Relaxed structures: Fm-3m Au(100) on P42/mnm GeO2(100)

3 cells of Au(100) on 2 of GeO2(100), with [011] along [001]; the film is strained by +0.9% and −1.1% in the plane and +0.1% along its normal. The learned potential PET-MAD placed the film on the substrate, for up to three pairs of terminations. DFT then relaxed up to 6 Å on each side of the interface, with the rest of the substrate held and the rest of the film rigid, and the same atoms of each slab alone.

The strained slab of Fm-3m Au(100) alone (Au18), relaxed in r2SCAN+rVV10:
18
Lattice="2.8753 0 0 0 8.7991 0 0 0 24" pbc="T T F"
Au 1.435 0.1 6.956
Au 1.435 3.035 6.955
Au 1.435 5.966 6.956
Au 2.871 1.568 8.95
Au 2.871 4.501 8.952
Au 2.871 7.434 8.951
Au 1.432 0.103 10.986
Au 1.431 3.035 10.986
Au 1.432 5.969 10.986
Au 2.867 1.569 13.032
Au 2.867 4.502 13.032
Au 2.867 7.435 13.032
Au 1.425 0.095 15.103
Au 1.425 3.028 15.103
Au 1.425 5.961 15.103
Au 2.865 1.563 17.145
Au 2.865 4.496 17.145
Au 2.865 7.429 17.145
